Relaxed structures: I4/mmm Ba4As2O(001) on R-3m Ge4As2Te7(0001)

3 cells of Ba4As2O(001) on 5 of Ge4As2Te7(0001), with [1-10] along [10-10]; the film is strained by −1.2% and −5.0% in the plane and +2.1% along its normal. The learned potential PET-MAD placed the film on the substrate, for up to three pairs of terminations. DFT then relaxed up to 6 Å on each side of the interface, with the rest of the substrate held and the rest of the film rigid, and the same atoms of each slab alone.

The interface (28 As, 36 Ba, 20 Ge, 9 O and 35 Te atoms), relaxed in r2SCAN+rVV10:
128
Lattice="0 7.1746 0 -10.3557 -3.5873 0 0 0 61.44" pbc="T T F"
Te -10.354 -3.586 6.852
Te -8.283 0.001 6.852
Te -4.141 0.001 6.852
Te -6.212 3.588 6.852
Te -2.07 3.588 6.852
As -6.213 -1.196 8.388
As -8.284 2.392 8.388
As -4.141 2.392 8.388
As 0.001 2.392 8.388
As -2.07 5.979 8.388
Te -8.28 -2.39 10.224
Te -10.351 1.198 10.224
Te -6.209 1.198 10.224
Te -2.067 1.198 10.224
Te -4.138 4.785 10.224
Ge -8.285 0 11.889
Ge -4.142 0 11.889
Ge 0 0 11.889
Ge -6.213 3.587 11.889
Ge -2.071 3.587 11.889
Te -6.213 -1.196 13.684
Te -8.285 2.392 13.684
Te -4.142 2.392 13.684
Te 0 2.392 13.684
Te -2.071 5.979 13.684
Ge -8.285 -2.391 15.397
Ge -6.213 1.196 15.397
Ge -2.071 1.196 15.397
Ge -4.142 4.783 15.397
Ge 0 4.783 15.397
Te -8.285 0 17.158
Te -4.142 0 17.158
Te 0 0 17.158
Te -6.213 3.587 17.158
Te -2.071 3.587 17.158
Ge -6.213 -1.196 18.918
Ge -8.285 2.392 18.918
Ge -4.142 2.392 18.918
Ge 0 2.392 18.918
Ge -2.071 5.979 18.918
Te -8.285 -2.391 20.631
Te -6.213 1.196 20.631
Te -2.071 1.196 20.631
Te -4.142 4.783 20.631
Te 0 4.783 20.631
Ge -8.285 0 22.427
Ge -4.142 0 22.427
Ge 0 0 22.427
Ge -6.213 3.587 22.427
Ge -2.071 3.587 22.427
Te -10.352 -1.196 24.14
Te -6.237 -1.2 24.129
Te -8.302 2.388 24.134
Te -4.148 2.379 24.13
Te -2.053 5.986 24.125
As -10.34 1.429 25.836
As -8.345 -2.18 25.873
As -6.162 1.138 26.009
As -2.138 1.176 25.972
As -4.159 4.619 26.032
Te -4.144 -0.106 27.519
Te -8.265 0.048 27.508
Te -0.007 0.084 27.485
Te -2.121 3.526 27.527
Te -6.085 3.464 27.587
Ba -7.438 -1.879 30.348
Ba -3.999 2.066 30.306
Ba -0.48 5.21 30.313
As -7.443 1.863 31.276
As -0.499 1.882 31.274
As -3.973 5.349 31.296
Ba -5.686 0.019 33.628
Ba -2.252 0.021 33.611
Ba -9.126 0.068 33.717
Ba -2.238 3.606 33.74
Ba -9.174 3.653 33.687
Ba -5.705 3.603 33.751
O -7.42 -1.754 34.129
O -3.969 1.802 34.137
O -0.524 5.426 34.137
As -7.422 1.827 36.096
As -0.518 1.827 36.096
As -3.97 5.414 36.096
Ba -7.426 -1.757 36.785
Ba -3.974 1.831 36.785
Ba -0.522 5.418 36.785
Ba -7.426 1.831 39.397
Ba -0.522 1.831 39.397
Ba -3.974 5.419 39.397
As -7.426 -1.758 40.087
As -3.974 1.829 40.087
As -0.523 5.417 40.087
Ba -9.147 0.035 42.491
Ba -5.697 0.037 42.49
Ba -2.244 0.035 42.491
O -7.423 1.831 42.488
O -0.519 1.831 42.488
Ba -9.149 3.625 42.49
Ba -5.695 3.622 42.491
Ba -2.245 3.625 42.49
O -3.971 5.419 42.488
As -7.422 -1.761 44.893
As -3.97 1.827 44.893
As -0.518 5.414 44.893
Ba -7.426 1.831 45.583
Ba -0.522 1.831 45.583
Ba -3.974 5.418 45.583
Ba -7.426 -1.756 48.195
Ba -3.974 1.831 48.195
Ba -0.522 5.419 48.195
As -7.426 1.829 48.885
As -0.523 1.829 48.885
As -3.974 5.417 48.885
Ba -9.147 0.04 51.445
Ba -5.69 0.035 51.443
Ba -2.243 0.04 51.445
Ba -9.142 3.622 51.443
Ba -5.695 3.627 51.445
Ba -2.239 3.622 51.443
O -7.419 -1.755 51.946
O -3.967 1.832 51.946
O -0.515 5.42 51.946
As -7.42 1.822 53.735
As -0.517 1.822 53.735
As -3.969 5.409 53.735
Ba -7.424 -1.746 54.509
Ba -3.972 1.841 54.509
Ba -0.52 5.429 54.509

The strained slab of I4/mmm Ba4As2O(001) alone (18 As, 36 Ba and 9 O atoms), relaxed in r2SCAN+rVV10:
63
Lattice="0 7.1746 0 -10.3557 -3.5873 0 0 0 38.4" pbc="T T F"
Ba -7.417 -1.755 7.225
Ba -3.965 1.832 7.225
Ba -0.513 5.419 7.225
As -7.416 1.818 7.947
As -0.512 1.818 7.947
As -3.964 5.405 7.947
O -7.416 -1.764 9.767
O -3.964 1.824 9.767
O -0.512 5.411 9.767
Ba -9.143 0.028 10.244
Ba -5.688 0.027 10.245
Ba -2.24 0.028 10.244
Ba -9.14 3.614 10.245
Ba -5.691 3.616 10.244
Ba -2.236 3.614 10.245
As -7.418 1.82 12.801
As -0.514 1.82 12.801
As -3.966 5.407 12.801
Ba -7.422 -1.763 13.49
Ba -3.97 1.824 13.49
Ba -0.518 5.411 13.49
Ba -7.422 1.825 16.102
Ba -0.518 1.825 16.102
Ba -3.97 5.412 16.102
As -7.423 -1.764 16.793
As -3.971 1.823 16.793
As -0.519 5.41 16.793
Ba -9.144 0.028 19.196
Ba -5.693 0.031 19.196
Ba -2.24 0.028 19.196
O -7.419 1.825 19.194
O -0.515 1.825 19.194
Ba -9.145 3.618 19.196
Ba -5.692 3.616 19.196
Ba -2.241 3.618 19.196
O -3.967 5.412 19.194
As -7.418 -1.767 21.599
As -3.966 1.82 21.599
As -0.514 5.407 21.599
Ba -7.422 1.824 22.288
Ba -0.518 1.824 22.288
Ba -3.97 5.411 22.288
Ba -7.422 -1.762 24.9
Ba -3.97 1.825 24.9
Ba -0.518 5.412 24.9
As -7.423 1.823 25.59
As -0.519 1.823 25.59
As -3.971 5.41 25.59
Ba -5.687 0.029 28.149
Ba -9.139 3.616 28.149
Ba -2.235 3.616 28.149
Ba -9.143 0.033 28.151
Ba -2.239 0.033 28.151
Ba -5.691 3.62 28.151
O -7.415 -1.762 28.651
O -3.963 1.826 28.651
O -0.511 5.413 28.651
As -7.417 1.815 30.44
As -0.513 1.815 30.44
As -3.965 5.403 30.44
Ba -7.42 -1.753 31.215
Ba -3.968 1.835 31.215
Ba -0.516 5.422 31.215
